Relaxed structures from a DFT study of F on O's site in amorphous Ga-Zn oxide (Ga:Zn = 5:1)

They can include metastable forms and reference structures, such as a clean host or a free molecule. Learned potentials proposed many of the starting structures, and made any amorphous part.

A periodic cell (FGa60O101Zn12, charge +1), relaxed in r2SCAN:
174
Lattice="12.7669 0 0 0 12.7669 0 0 0 12.7669" pbc="T T T"
O 5.457 11.522 0.029
Ga 3.659 7.036 0.063
O 12.238 12.191 0.098
O 7.589 0.514 0.308
O 11.02 3.902 0.25
O 0.744 5.195 0.285
O 11.96 9.228 0.298
Ga 5.873 9.784 0.343
O 0.566 2.211 0.367
Ga 11.792 1.152 0.533
Ga 1.189 8.951 0.498
Ga 7.183 2.291 0.631
Ga 1.278 11.765 0.638
O 2.702 0.236 0.652
Zn 10.948 10.899 0.814
O 10.57 6.537 0.925
O 4.604 8.544 0.944
O 5.9 3.964 1.031
O 7.562 9.751 1.143
O 2.834 3.062 1.23
O 8.079 5.999 1.339
Zn 4.429 12.525 1.325
Zn 8.265 11.802 1.385
O 3.035 5.984 1.458
Ga 1.782 1.55 1.68
Ga 11.455 8.016 1.736
O 0.55 7.68 1.78
O 1.718 10.256 1.808
Ga 4.519 3.021 1.881
Ga 11.32 3.658 2.039
Ga 1.124 5.94 1.995
O 0.707 0.053 2.192
O 5.188 1.359 2.214
O 11.185 1.817 2.219
Ga 6.67 5.251 2.248
O 10.118 9.338 2.236
O 7.897 2.22 2.397
Ga 9.638 6.138 2.615
O 10.105 11.95 2.599
Ga 8.165 8.877 2.696
O 0.097 4.395 2.777
Ga 4.879 8.223 2.75
O 5.331 6.439 2.863
O 4.38 11.276 2.949
O 9.88 4.345 2.974
O 7.182 12.111 3.027
Ga 3.678 5.618 3.214
Ga 6.719 1.09 3.266
O 11.244 7.001 3.338
Ga 2.767 10.426 3.3
O 6.317 9.121 3.383
O 4.29 3.898 3.521
Ga 10.459 0.737 3.579
O 1.582 2.009 3.639
O 8.483 7.241 3.594
O 1.954 6.009 3.734
Ga 6.011 10.905 3.736
O 7.016 4.316 3.795
O 3.431 8.718 3.81
Ga 10.252 10.508 3.814
Ga 8.623 3.291 3.913
Ga 0.924 0.269 3.959
Ga 0.712 3.534 4.306
O 8.655 9.65 4.439
O 11.993 0.364 4.636
O 9.21 1.591 4.646
O 1.898 11.585 4.575
O 11.738 9.76 4.697
Ga 11.756 7.894 4.819
O 6.275 1.78 4.923
Ga 5.537 3.567 4.892
F 3.91 6.087 5.243
O 11.934 3.053 5.266
Ga 8.685 7.956 5.402
O 6.542 11.085 5.499
O 10.034 11.559 5.456
O 9.087 4.073 5.615
Ga 1.809 6.173 5.603
O 1.667 4.315 5.727
Zn 3.774 8.452 5.712
O 0.355 7.277 5.81
O 10.383 7.471 6.025
Ga 8.388 10.962 6.111
Ga 12.118 1.36 6.225
O 4.147 2.581 6.186
O 3.766 10.347 6.15
Ga 11.685 10.887 6.31
Ga 10.652 3.724 6.412
O 6.113 4.386 6.419
O 7.433 7.022 6.357
Ga 2.15 11.153 6.394
Zn 7.926 5.14 6.642
Zn 8.627 1.341 6.66
Ga 5.579 1.534 6.699
O 1.157 1.643 6.71
Ga 2.463 2.963 6.805
Zn 5.382 6.062 6.75
O 0.737 10.036 6.767
Ga 5.303 11.028 6.826
O 2.503 7.444 7.022
O 5.042 7.947 7.047
O 8.409 9.314 7.058
O 12.249 12.482 7.196
O 10.579 1.972 7.295
O 8.16 12.301 7.409
O 5.06 12.719 7.47
Ga 0.895 8.36 7.555
Ga 6.774 8.416 7.607
O 7.039 2.051 7.662
O 11.038 4.981 7.662
Ga 11.019 6.827 7.657
O 2.481 12.33 7.742
O 10.929 10.236 7.864
O 6.056 10.128 8.232
Ga 0.922 0.325 8.314
O 2.475 3.686 8.476
O 12.522 7.322 8.487
O 8.08 4.844 8.581
O 4.676 5.777 8.552
Ga 3.65 7.333 8.604
Zn 6.604 3.618 8.688
Ga 9.558 9.314 8.743
O 9.711 7.428 8.866
Ga 3.975 12.537 9.016
Ga 7.54 11.907 9.101
Ga 10.987 1.548 9.163
O 7.036 7.582 9.212
O 0.062 1.667 9.259
O 1.59 8.807 9.403
Ga 11.594 11.159 9.383
Zn 10.987 4.527 9.514
Ga 3.579 4.704 9.586
Ga 8.368 6.316 9.584
O 0.576 11.627 9.573
Zn 1.078 3.252 9.715
O 2.474 6.242 9.743
O 8.392 10.366 9.711
O 3.386 1.241 9.8
O 3.522 10.921 9.821
O 10.557 12.642 9.818
O 4.471 8.341 9.914
O 10.071 2.879 9.966
Ga 5.193 10.075 9.957
O 5.796 11.952 10.015
O 5.241 3.729 10.175
O 10.933 9.707 10.273
Ga 1.812 10.431 10.263
O 7.917 0.337 10.493
Ga 1.18 7.285 10.464
O 12.608 4.41 10.566
Ga 5.946 7.426 10.735
Ga 4.216 2.311 10.962
O 2.762 3.57 11.172
O 9.996 5.333 11.184
O 7.47 6.199 11.269
O 12.316 7.069 11.326
Ga 9.472 0.028 11.406
O 6.334 9.248 11.382
Ga 11.147 8.461 11.529
Zn 8.407 9.763 11.594
Ga 6.367 0.06 11.682
Ga 9.735 3.244 11.77
Zn 6.288 4.617 11.767
O 4.942 6.255 11.808
O 9.371 8.115 11.865
Ga 11.885 5.326 12.048
O 5.444 1.647 12.129
O 2.14 7.792 12.126
O 1.521 10.429 12.065
O 7.946 3.42 12.175
O 10.276 1.44 12.269
Ga 8.989 6.387 12.471
O 9.368 11.283 12.473
Ga 1.655 3.677 12.645

A periodic cell (FGa60O101Zn12, charge +1), relaxed in HSE06:
174
Lattice="12.7669 0 0 0 12.7669 0 0 0 12.7669" pbc="T T T"
O 5.475 11.524 0.038
Ga 3.686 7.047 0.088
O 12.244 12.197 0.123
O 7.601 0.519 0.294
O 11.041 3.897 0.258
O 0.758 5.183 0.291
O 11.963 9.216 0.294
Ga 5.888 9.786 0.34
O 0.577 2.203 0.372
Ga 11.796 1.159 0.532
Ga 1.188 8.958 0.515
Ga 7.196 2.291 0.624
Ga 1.281 11.766 0.647
O 2.703 0.23 0.666
Zn 10.953 10.894 0.811
O 10.563 6.545 0.935
O 5.904 3.968 1.027
O 4.625 8.55 0.957
O 7.575 9.748 1.133
O 2.842 3.051 1.234
O 8.08 5.99 1.327
Zn 4.432 12.521 1.331
Zn 8.27 11.812 1.387
O 3.044 5.986 1.459
Ga 1.784 1.545 1.688
Ga 11.453 8.015 1.736
O 0.547 7.674 1.776
O 1.726 10.257 1.816
Ga 4.528 3.024 1.873
Ga 11.325 3.66 2.045
Ga 1.13 5.94 1.994
O 0.722 0.05 2.204
O 5.196 1.367 2.2
O 11.187 1.82 2.218
Ga 6.673 5.252 2.242
O 10.131 9.349 2.242
O 7.893 2.223 2.39
Ga 9.638 6.141 2.606
O 10.1 11.953 2.615
Ga 8.179 8.89 2.689
O 0.096 4.396 2.786
Ga 4.893 8.228 2.762
O 5.333 6.443 2.859
O 9.882 4.35 2.968
O 4.379 11.286 2.967
O 7.172 12.121 3.023
Ga 3.682 5.619 3.208
Ga 6.717 1.098 3.257
O 11.236 7.014 3.339
Ga 2.771 10.433 3.308
O 6.329 9.139 3.365
O 4.303 3.905 3.509
Ga 10.46 0.743 3.576
O 1.575 2.007 3.643
O 8.482 7.25 3.573
O 1.962 6.006 3.726
Ga 6.014 10.913 3.736
O 7.022 4.309 3.78
O 3.447 8.732 3.813
Ga 10.252 10.512 3.826
Ga 8.63 3.295 3.906
Ga 0.921 0.269 3.967
Ga 0.708 3.53 4.309
O 8.658 9.645 4.436
O 11.989 0.38 4.634
O 9.207 1.596 4.637
O 1.893 11.585 4.583
O 11.728 9.76 4.714
Ga 11.755 7.896 4.82
O 6.252 1.774 4.911
Ga 5.541 3.562 4.876
F 3.895 6.1 5.239
O 11.938 3.059 5.282
Ga 8.678 7.952 5.384
O 6.54 11.081 5.499
O 10.026 11.548 5.468
O 9.095 4.074 5.607
Ga 1.801 6.173 5.592
O 1.664 4.317 5.721
Zn 3.756 8.464 5.726
O 0.365 7.283 5.792
O 10.371 7.469 6.01
Ga 8.383 10.957 6.122
Ga 12.119 1.363 6.227
O 4.137 2.586 6.183
O 3.76 10.357 6.159
O 7.432 7.028 6.346
Ga 11.674 10.88 6.325
Ga 10.648 3.72 6.416
O 6.106 4.392 6.389
Ga 2.14 11.151 6.4
Zn 7.914 5.133 6.621
Zn 8.621 1.335 6.668
Ga 5.559 1.534 6.688
O 1.154 1.642 6.708
Zn 5.371 6.06 6.736
Ga 2.454 2.963 6.801
O 0.734 10.032 6.779
Ga 5.3 11.037 6.822
O 2.493 7.446 7.034
O 5.039 7.945 7.04
O 8.399 9.313 7.058
O 12.251 12.479 7.18
O 10.579 1.969 7.298
O 8.142 12.293 7.416
O 5.04 12.723 7.463
O 7.019 2.054 7.642
Ga 10.991 6.825 7.64
Ga 0.888 8.357 7.567
Ga 6.765 8.419 7.595
O 11.018 4.983 7.663
O 2.466 12.323 7.751
O 10.91 10.255 7.88
O 6.043 10.128 8.224
Ga 0.904 0.307 8.312
O 2.471 3.676 8.476
O 4.655 5.762 8.527
O 12.476 7.35 8.457
O 8.062 4.848 8.566
Ga 3.655 7.322 8.596
Zn 6.604 3.609 8.689
Ga 9.553 9.308 8.741
O 9.687 7.423 8.854
Ga 3.965 12.533 9.015
Ga 7.535 11.888 9.108
Ga 10.986 1.545 9.168
O 7.006 7.58 9.198
O 0.057 1.651 9.251
O 1.566 8.803 9.431
Ga 11.576 11.153 9.406
Zn 10.998 4.53 9.518
Ga 3.571 4.696 9.573
Ga 8.334 6.325 9.553
O 0.56 11.614 9.575
Zn 1.087 3.222 9.726
O 8.386 10.351 9.711
O 3.404 1.236 9.808
O 2.488 6.242 9.758
O 3.513 10.921 9.826
O 10.556 12.646 9.833
O 4.467 8.339 9.901
Ga 5.184 10.073 9.947
O 10.081 2.879 9.97
O 5.793 11.942 10.013
O 5.235 3.739 10.175
O 10.926 9.692 10.277
Ga 1.804 10.433 10.272
O 7.911 0.318 10.493
Ga 1.234 7.297 10.52
O 12.615 4.386 10.567
Ga 5.944 7.441 10.736
Ga 4.225 2.315 10.958
O 2.762 3.556 11.175
O 10.025 5.32 11.208
O 7.486 6.203 11.25
O 12.346 7.058 11.326
Ga 9.462 0.041 11.418
O 6.322 9.251 11.378
Ga 11.165 8.44 11.523
Zn 8.434 9.758 11.597
Ga 6.365 0.059 11.68
Ga 9.751 3.256 11.773
Zn 6.301 4.627 11.768
O 4.965 6.28 11.824
O 9.39 8.105 11.864
Ga 11.908 5.308 12.041
O 5.458 1.652 12.114
O 1.516 10.432 12.074
O 7.961 3.423 12.178
O 2.167 7.806 12.158
O 10.285 1.446 12.266
Ga 9.001 6.381 12.463
O 9.377 11.292 12.473
Ga 1.667 3.665 12.653

A periodic cell (FGa60O101Zn12, charge -1), relaxed in r2SCAN:
174
Lattice="12.7669 0 0 0 12.7669 0 0 0 12.7669" pbc="T T T"
Ga 3.694 7.051 0.118
O 12.155 9.179 0.127
O 5.427 11.501 0.077
O 12.251 12.153 0.079
O 7.613 0.452 0.324
O 10.985 3.876 0.268
O 0.752 5.21 0.284
O 0.545 2.22 0.387
Ga 5.769 9.732 0.434
Ga 1.319 9.007 0.477
Ga 11.797 1.101 0.563
Ga 7.149 2.243 0.611
Ga 1.301 11.808 0.637
O 2.708 0.29 0.687
O 10.828 6.549 0.83
Zn 11.013 10.808 0.778
O 5.936 4.063 0.977
O 4.384 8.624 1.047
O 2.833 3.079 1.214
O 8.491 5.64 1.239
O 7.418 9.725 1.341
O 3.082 5.867 1.402
Zn 4.446 12.596 1.36
Zn 8.226 11.7 1.453
Ga 1.785 1.597 1.71
Ga 11.671 8.04 1.687
O 0.742 7.701 1.78
O 1.661 10.336 1.815
Ga 4.52 3.202 1.855
Ga 11.332 3.575 2.038
Ga 1.186 5.909 1.991
O 6.358 7.099 2.034
O 5.217 1.514 2.139
Ga 6.877 5.352 2.086
O 10.558 9.454 2.148
O 0.666 0.117 2.178
O 11.131 1.748 2.226
O 7.902 2.245 2.379
Ga 9.847 6.105 2.558
O 9.943 11.941 2.617
O 0.104 4.342 2.729
Ga 7.554 8.455 2.74
Ga 4.707 7.965 2.881
O 4.292 11.427 3.009
O 7.048 12.146 3.023
O 10.019 4.327 3.09
Ga 6.69 1.141 3.253
Ga 3.724 5.886 3.259
O 11.393 6.989 3.288
Ga 2.705 10.5 3.32
O 4.336 4.1 3.473
Ga 10.352 0.682 3.593
O 8.637 7.139 3.563
O 5.993 9.095 3.642
O 1.55 2.042 3.67
O 7.068 4.421 3.692
O 1.92 5.881 3.747
Ga 10.155 10.401 3.725
Ga 5.907 10.921 3.754
Ga 8.639 3.331 3.89
O 3.21 8.855 3.927
Ga 0.849 0.317 3.954
Ga 0.669 3.582 4.316
O 8.558 9.549 4.321
O 11.917 0.357 4.636
O 1.833 11.671 4.603
O 9.137 1.597 4.652
O 11.659 9.749 4.733
Ga 5.601 3.697 4.764
Ga 11.792 7.9 4.796
O 6.216 1.883 4.885
O 11.861 3.05 5.246
Ga 8.729 7.933 5.335
O 9.954 11.526 5.386
O 6.527 11.172 5.504
O 9.034 4.053 5.642
F 3.698 5.848 5.563
Ga 1.791 6.164 5.609
Zn 3.74 8.546 5.732
O 1.48 4.327 5.827
O 0.406 7.336 5.792
O 10.404 7.414 5.976
Ga 8.343 10.965 6.089
Ga 12.046 1.373 6.213
O 4.048 2.616 6.185
O 3.76 10.433 6.238
O 6.09 4.422 6.341
O 7.465 7.04 6.319
Ga 11.618 10.903 6.272
Ga 10.611 3.728 6.423
Ga 2.124 11.205 6.396
Zn 7.882 5.162 6.636
Zn 8.58 1.347 6.65
Ga 5.51 1.65 6.671
O 1.064 1.675 6.736
Ga 2.385 2.99 6.818
Zn 5.312 6.043 6.785
O 0.71 10.096 6.787
Ga 5.315 11.109 6.854
O 5.045 7.942 7.003
O 8.404 9.326 7.035
O 2.496 7.548 7.093
O 12.169 12.495 7.192
O 10.526 1.974 7.308
O 8.159 12.301 7.426
O 5.062 0.04 7.494
O 7.004 2.088 7.635
Ga 10.993 6.816 7.633
Ga 0.878 8.414 7.562
Ga 6.77 8.418 7.559
O 11.021 4.967 7.691
O 2.439 12.421 7.726
O 10.884 10.259 7.84
O 6.062 10.141 8.219
Ga 0.85 0.34 8.297
O 12.47 7.376 8.432
O 2.468 3.663 8.516
O 8.044 4.849 8.575
O 4.679 5.796 8.607
Ga 3.632 7.35 8.612
Ga 9.539 9.311 8.721
Zn 6.66 3.56 8.797
O 9.677 7.421 8.834
Ga 3.923 12.58 8.983
Ga 7.541 11.889 9.116
Ga 10.936 1.526 9.18
O 7.012 7.601 9.194
O 0.012 1.657 9.286
Ga 11.567 11.15 9.365
O 1.525 8.834 9.45
Zn 11.04 4.512 9.552
Ga 3.57 4.708 9.615
Ga 8.337 6.326 9.564
O 0.549 11.633 9.56
Zn 1.068 3.221 9.738
O 2.455 6.24 9.73
O 8.366 10.332 9.715
O 3.511 10.921 9.703
O 10.524 12.616 9.84
O 3.365 1.218 9.895
O 4.466 8.367 9.908
Ga 5.185 10.091 9.945
O 10.047 2.878 9.967
O 5.8 11.924 10.045
O 5.254 3.716 10.196
O 10.912 9.682 10.233
Ga 1.816 10.466 10.252
O 7.914 0.312 10.512
Ga 1.224 7.302 10.515
O 12.61 4.32 10.663
Ga 5.939 7.448 10.738
Ga 4.232 2.309 11.004
O 2.796 3.586 11.195
O 10.017 5.309 11.155
O 12.311 6.995 11.2
O 7.492 6.22 11.271
Ga 11.206 8.427 11.473
O 6.31 9.239 11.451
Ga 9.443 12.748 11.466
Zn 8.384 9.719 11.592
Ga 6.366 12.764 11.718
Ga 9.727 3.206 11.784
Zn 6.304 4.643 11.774
O 4.935 6.279 11.786
O 9.424 8.117 11.887
O 5.48 1.621 12.135
O 7.918 3.331 12.107
Ga 11.87 5.343 12.119
O 2.189 7.8 12.106
O 1.701 10.509 12.065
O 10.296 1.4 12.266
Ga 9.085 6.372 12.424
O 9.356 11.205 12.492
Ga 1.636 3.685 12.635

A periodic cell (FGa60O101Zn12, charge -1), relaxed in HSE06:
174
Lattice="12.7669 0 0 0 12.7669 0 0 0 12.7669" pbc="T T T"
Ga 3.751 7.081 0.112
O 12.185 9.158 0.137
O 5.439 11.499 0.086
O 12.247 12.133 0.058
O 0.759 5.165 0.231
O 7.598 0.457 0.331
O 10.978 3.846 0.26
O 0.551 2.184 0.372
Ga 5.809 9.737 0.446
Ga 1.338 9.02 0.517
Ga 11.797 1.073 0.562
Ga 7.136 2.243 0.611
Ga 1.286 11.803 0.669
O 2.702 0.267 0.761
Zn 11.021 10.79 0.78
O 10.851 6.533 0.871
O 5.938 4.077 0.974
O 4.426 8.631 1.054
O 2.827 3.061 1.212
O 8.504 5.636 1.217
O 3.122 5.847 1.327
O 7.447 9.722 1.355
Zn 4.458 12.579 1.382
Zn 8.223 11.702 1.467
Ga 1.768 1.583 1.72
Ga 11.701 8.023 1.711
Ga 4.52 3.201 1.83
O 0.768 7.671 1.776
Ga 1.208 5.876 1.889
O 1.65 10.335 1.855
Ga 11.292 3.544 2.022
O 5.248 1.529 2.096
Ga 6.904 5.361 2.076
O 6.38 7.101 2.071
O 0.591 0.112 2.151
O 11.099 1.723 2.215
O 10.626 9.458 2.171
O 7.898 2.254 2.373
Ga 9.886 6.1 2.544
O 9.925 11.915 2.644
O 0.077 4.273 2.689
Ga 7.577 8.46 2.762
Ga 4.72 7.992 2.906
O 4.296 11.433 3.034
O 7.027 12.161 3.026
O 10.015 4.322 3.089
Ga 6.692 1.152 3.248
Ga 3.751 5.88 3.157
O 11.433 7 3.329
Ga 2.726 10.489 3.339
O 4.353 4.105 3.447
O 8.67 7.107 3.537
Ga 10.331 0.665 3.589
O 1.945 5.753 3.595
O 6.014 9.119 3.627
O 1.534 1.963 3.655
O 7.092 4.424 3.673
Ga 10.178 10.382 3.746
Ga 5.91 10.932 3.781
Ga 0.799 0.247 3.925
Ga 8.646 3.319 3.881
O 3.228 8.844 3.921
Ga 0.59 3.458 4.253
O 8.602 9.488 4.309
O 11.891 0.351 4.634
O 9.103 1.569 4.634
O 1.798 11.639 4.588
Ga 5.635 3.721 4.714
O 11.701 9.771 4.749
Ga 11.905 7.935 4.809
O 6.172 1.901 4.863
O 11.8 3.012 5.234
Ga 8.834 7.875 5.291
Ga 1.643 6.023 5.367
O 9.958 11.489 5.412
O 6.567 11.182 5.514
O 8.995 3.99 5.653
O 1.412 4.24 5.726
F 3.454 6.053 5.7
O 0.61 7.417 5.725
Zn 3.7 8.588 5.778
O 10.518 7.452 5.973
O 3.794 10.532 6.115
Ga 8.356 10.983 6.138
Ga 12.01 1.354 6.218
O 3.991 2.594 6.203
O 5.997 4.497 6.286
Ga 11.62 10.89 6.307
Ga 10.581 3.714 6.429
O 7.697 7.011 6.394
Ga 2.133 11.202 6.381
Ga 5.46 1.652 6.649
Zn 7.822 5.115 6.621
Zn 8.554 1.367 6.652
O 1.017 1.671 6.746
O 5.251 7.97 6.689
Ga 2.336 2.973 6.803
Zn 5.198 6.088 6.779
O 0.698 10.141 6.827
Ga 5.334 11.103 6.846
O 8.431 9.367 7.072
O 12.132 12.5 7.205
O 10.504 1.971 7.318
O 2.645 8.019 7.364
O 5.06 0.036 7.488
Ga 6.824 8.41 7.488
O 8.155 12.325 7.456
O 6.958 2.124 7.586
Ga 10.996 6.82 7.641
O 10.985 4.969 7.676
Ga 0.916 8.511 7.693
O 2.411 12.424 7.711
O 10.914 10.245 7.885
O 6.033 10.119 8.213
Ga 0.818 0.324 8.292
O 12.53 7.32 8.347
O 2.412 3.719 8.475
O 8.024 4.828 8.574
O 4.595 5.88 8.6
Ga 9.537 9.319 8.729
Zn 6.674 3.522 8.835
Ga 3.549 7.4 8.802
O 9.695 7.424 8.854
Ga 3.89 12.578 8.942
Ga 7.551 11.89 9.139
Ga 10.924 1.509 9.185
O 6.983 7.608 9.153
O 12.761 1.645 9.282
Ga 11.569 11.138 9.414
Zn 10.992 4.495 9.539
Ga 8.3 6.345 9.491
Ga 3.539 4.712 9.58
O 1.359 8.875 9.629
O 0.543 11.649 9.588
Zn 1.045 3.212 9.716
O 8.373 10.337 9.729
O 3.498 10.931 9.699
O 3.378 1.232 9.848
O 2.43 6.244 9.84
Ga 5.194 10.116 9.937
O 10.521 12.606 9.856
O 10.021 2.853 9.966
O 4.483 8.405 10.002
O 5.813 11.918 10.054
O 5.224 3.745 10.167
O 10.899 9.676 10.271
Ga 1.814 10.509 10.316
O 7.914 0.314 10.527
O 12.574 4.297 10.63
Ga 1.204 7.305 10.632
Ga 5.995 7.49 10.755
Ga 4.235 2.313 10.964
O 2.779 3.558 11.164
O 10.03 5.278 11.181
O 7.523 6.234 11.226
O 12.281 6.965 11.219
Ga 11.214 8.418 11.499
O 6.362 9.255 11.469
Ga 9.441 12.744 11.477
Zn 8.415 9.718 11.607
Ga 6.361 0 11.724
Ga 9.714 3.188 11.782
Zn 6.31 4.67 11.775
O 4.995 6.316 11.791
O 9.445 8.111 11.935
O 5.476 1.63 12.095
O 7.905 3.326 12.104
Ga 11.855 5.293 12.094
O 1.742 10.531 12.12
O 2.212 7.815 12.162
O 10.296 1.391 12.268
Ga 9.091 6.361 12.405
O 9.363 11.213 12.509
Ga 1.644 3.633 12.614
